Relaxed structures: F-43m InAs(110) on P2/c ScNbO4(110)

3 cells of InAs(110) on 2 of ScNbO4(110), with [1-1-2] along [1-10]; the film is strained by −0.1% and −3.6% in the plane and +1.6% along its normal. The learned potential PET-MAD placed the film on the substrate, for up to three pairs of terminations. DFT then relaxed up to 6 Å on each side of the interface, with the rest of the substrate held and the rest of the film rigid, and the same atoms of each slab alone.

The strained slab of F-43m InAs(110) alone (33 As and 33 In atoms), relaxed in r2SCAN+rVV10:
66
Lattice="-0.0962 7.4417 0 -10.1778 0 0 0 0 35.84" pbc="T T F"
As -9.546 1.002 6.722
As -2.793 3.482 6.722
As -6.218 5.963 6.722
In -7.073 0.822 7.467
In -0.32 3.302 7.467
In -3.744 5.782 7.466
In -3.447 2.451 9.076
In -6.871 4.932 9.076
In -0.118 7.413 9.075
As -6.048 2.433 9.225
As -9.472 4.914 9.225
As -2.719 7.394 9.225
As -9.438 1.151 11.332
As -2.685 3.632 11.332
As -6.11 6.112 11.333
In -6.833 1.168 11.398
In -0.08 3.649 11.398
In -3.505 6.129 11.398
As -6.045 2.427 13.548
In -3.448 2.435 13.547
As -9.47 4.907 13.548
In -6.873 4.915 13.547
As -2.717 7.388 13.548
In -0.12 7.396 13.547
As -9.422 1.186 15.733
In -6.825 1.195 15.733
As -2.668 3.667 15.733
In -0.072 3.675 15.733
As -6.093 6.147 15.733
In -3.496 6.156 15.733
As -6.045 2.427 17.919
In -3.448 2.435 17.919
As -9.47 4.907 17.919
In -6.873 4.915 17.919
As -2.717 7.388 17.919
In -0.12 7.396 17.919
As -9.422 1.186 20.105
In -6.825 1.195 20.105
As -2.668 3.667 20.105
In -0.072 3.675 20.105
As -6.093 6.147 20.105
In -3.496 6.156 20.105
As -6.045 2.427 22.291
In -3.448 2.435 22.291
As -9.47 4.907 22.291
In -6.873 4.915 22.291
As -2.717 7.388 22.291
In -0.12 7.396 22.291
In -6.833 1.168 24.438
In -0.08 3.649 24.438
In -3.505 6.129 24.438
As -9.437 1.154 24.502
As -2.684 3.635 24.502
As -6.109 6.115 24.502
As -6.051 2.432 26.621
As -9.476 4.912 26.621
As -2.723 7.393 26.621
In -3.454 2.445 26.748
In -6.879 4.926 26.748
In -0.126 7.407 26.748
In -7.067 0.812 28.368
In -0.314 3.293 28.368
In -3.739 5.773 28.368
As -9.546 0.992 29.112
As -2.793 3.472 29.112
As -6.218 5.953 29.112
